Relaxed structures: P42/mnm RuO2(100) on Im-3m V(110)

4 cells of RuO2(100) on 9 of V(110), with [012] along [1-15]; the film is strained by +1.6% and +0.0% in the plane and −1.4% along its normal. The learned potential PET-MAD placed the film on the substrate, for up to three pairs of terminations. DFT then relaxed up to 6 Å on each side of the interface, with the rest of the substrate held and the rest of the film rigid, and the same atoms of each slab alone.

The interface (48 O, 24 Ru and 54 V atoms), relaxed in r2SCAN+rVV10:
126
Lattice="-2.5798 -7.2968 0 7.7394 0 0 0 0 38.4" pbc="T T F"
V -1.717 -6.093 6.984
V 0.862 -6.093 6.984
V 3.442 -6.093 6.984
V 0.003 -3.66 6.984
V 2.582 -3.66 6.984
V 5.162 -3.66 6.984
V 1.722 -1.228 6.984
V 4.302 -1.228 6.984
V 6.882 -1.228 6.984
V -0.859 -4.874 8.949
V 1.721 -4.874 8.949
V 4.3 -4.874 8.949
V 0.861 -2.441 8.949
V 3.44 -2.441 8.949
V 6.02 -2.441 8.949
V 0.001 -0.009 8.949
V 2.58 -0.009 8.949
V 5.16 -0.009 8.949
V -1.721 -6.082 11.084
V 0.859 -6.082 11.084
V 3.439 -6.082 11.084
V -0.001 -3.65 11.084
V 2.579 -3.65 11.084
V 5.159 -3.65 11.084
V 1.719 -1.218 11.084
V 4.299 -1.218 11.084
V 6.879 -1.218 11.084
V -0.025 -7.235 13.093
V 1.707 -4.864 13.147
V 3.462 -2.451 13.08
V 0.825 -2.392 13.135
V 5.139 -7.278 13.186
V 4.349 -4.916 13.155
V -0.862 -4.82 13.177
V 6.048 -2.44 13.153
V 5.179 -0.027 13.168
V 1.745 -1.237 15.109
V 0.881 -6.026 15.175
V 2.592 -3.648 15.173
V 5.219 -3.583 15.234
V 4.298 -1.18 15.19
V -1.658 -6.087 15.343
V 3.448 -6.085 15.285
V -0.002 -3.62 15.347
V 6.918 -1.166 15.419
V -0.306 -7.249 17.226
V 4.724 -4.967 17.169
V 3.442 -2.473 17.185
V 0.92 -2.301 17.264
V 4.999 -0.07 17.299
V 2.058 -4.735 17.394
V 6.124 -2.409 17.503
V -0.393 -4.707 17.91
V 4.869 -7.026 18.222
O 0.979 -6.123 18.278
O 3.541 -4.114 18.416
O 4.612 -1.669 18.366
O 1.181 -0.858 18.566
Ru 2.888 -6.099 19.394
Ru 5.57 -4.259 19.389
Ru 0.276 -2.695 19.46
Ru 3.091 -0.727 19.512
O 4.767 -6.163 19.997
O -0.313 -4.454 19.964
O 2.255 -2.339 20.28
O 4.778 -0.354 20.404
O -0.414 -6.934 20.794
O -0.435 -1.434 20.838
O 2.183 -5.006 20.892
O 4.795 -3.182 20.875
Ru -2.181 -7.125 21.673
Ru 0.404 -5.309 21.697
Ru 2.973 -3.407 21.691
Ru 5.563 -1.587 21.726
O -1.413 -5.481 22.499
O 1.158 -3.639 22.527
O 3.792 -7.271 22.559
O 3.767 -1.802 22.566
O 1.19 -6.371 23.046
O 3.762 -4.547 23.021
O 6.343 -2.733 23.025
O 1.187 -0.91 23.024
Ru 2.967 -6.146 23.89
Ru 5.54 -4.332 23.88
Ru 0.379 -2.505 23.889
Ru 2.959 -0.676 23.898
O 4.726 -5.911 24.787
O -0.433 -4.087 24.787
O 2.147 -2.263 24.787
O 4.726 -0.439 24.787
O -0.436 -6.82 25.184
O 2.143 -4.996 25.184
O 4.723 -3.172 25.184
O -0.436 -1.347 25.184
Ru -2.194 -7.081 26.09
Ru 0.386 -5.257 26.09
Ru 2.966 -3.433 26.09
Ru 5.545 -1.608 26.09
O -1.382 -5.491 26.966
O 1.197 -3.667 26.966
O 3.777 -1.843 26.966
O 6.357 -0.019 26.966
O 1.198 -6.401 27.427
O 3.778 -4.577 27.427
O 6.358 -2.752 27.427
O 1.198 -0.928 27.427
Ru 2.974 -6.177 28.306
Ru 5.554 -4.352 28.306
Ru 0.394 -2.528 28.306
Ru 2.974 -0.704 28.306
O 4.748 -5.95 29.183
O -0.412 -4.125 29.183
O 2.168 -2.301 29.183
O 4.748 -0.477 29.183
O -0.392 -6.891 29.676
O 2.188 -5.067 29.676
O 4.767 -3.243 29.676
O -0.392 -1.419 29.676
Ru -2.234 -7.022 30.53
Ru 0.345 -5.197 30.53
Ru 2.925 -3.373 30.53
Ru 5.505 -1.549 30.53
O -1.265 -5.66 31.445
O 1.315 -3.836 31.445
O 3.894 -2.011 31.445
O 6.474 -0.187 31.445

The strained slab of P42/mnm RuO2(100) alone (48 O and 24 Ru atoms), relaxed in r2SCAN+rVV10:
72
Lattice="-2.5798 -7.2968 0 7.7394 0 0 0 0 25.92" pbc="T T F"
O 1.183 -6.546 6.51
O 3.762 -4.721 6.509
O 6.341 -2.897 6.509
O 1.182 -1.074 6.51
Ru 2.792 -6.086 7.433
Ru 5.372 -4.262 7.433
Ru 0.212 -2.438 7.434
Ru 2.792 -0.614 7.434
O 4.639 -5.961 8.281
O -0.521 -4.137 8.281
O 2.059 -2.313 8.281
O 4.639 -0.488 8.281
O -0.544 -6.841 8.787
O 2.036 -5.017 8.787
O 4.616 -3.193 8.787
O 7.196 -1.368 8.787
Ru -2.321 -7.063 9.648
Ru 0.258 -5.239 9.648
Ru 2.838 -3.415 9.648
Ru 5.418 -1.59 9.648
O 3.638 -7.282 10.525
O -1.522 -5.458 10.525
O 1.058 -3.634 10.525
O 3.638 -1.81 10.526
O 1.058 -6.37 10.986
O 3.637 -4.545 10.986
O 6.217 -2.721 10.986
O 1.058 -0.897 10.986
Ru 2.827 -6.134 11.868
Ru 5.406 -4.31 11.868
Ru 0.247 -2.486 11.868
Ru 2.827 -0.662 11.868
O 4.593 -5.896 12.758
O -0.566 -4.072 12.758
O 2.013 -2.248 12.758
O 4.593 -0.424 12.758
O -0.57 -6.805 13.156
O 2.01 -4.981 13.156
O 4.59 -3.157 13.156
O 7.17 -1.333 13.156
Ru -2.327 -7.066 14.062
Ru 0.253 -5.242 14.062
Ru 2.832 -3.418 14.062
Ru 5.412 -1.594 14.062
O -1.516 -5.477 14.937
O 1.064 -3.652 14.937
O 3.644 -1.828 14.937
O 6.224 -0.004 14.937
O 1.065 -6.386 15.398
O 3.645 -4.562 15.398
O 6.225 -2.738 15.398
O 1.065 -0.913 15.398
Ru 2.841 -6.162 16.277
Ru 5.42 -4.338 16.277
Ru 0.261 -2.514 16.277
Ru 2.841 -0.689 16.277
O 4.614 -5.935 17.154
O -0.545 -4.111 17.154
O 2.035 -2.287 17.154
O 4.614 -0.463 17.154
O -0.525 -6.877 17.648
O 2.054 -5.053 17.648
O 4.634 -3.228 17.648
O 7.214 -1.404 17.648
Ru -2.368 -7.007 18.501
Ru 0.212 -5.183 18.501
Ru 2.792 -3.358 18.501
Ru 5.372 -1.534 18.501
O -1.398 -5.645 19.416
O 1.182 -3.821 19.416
O 3.761 -1.997 19.416
O 6.341 -0.173 19.416
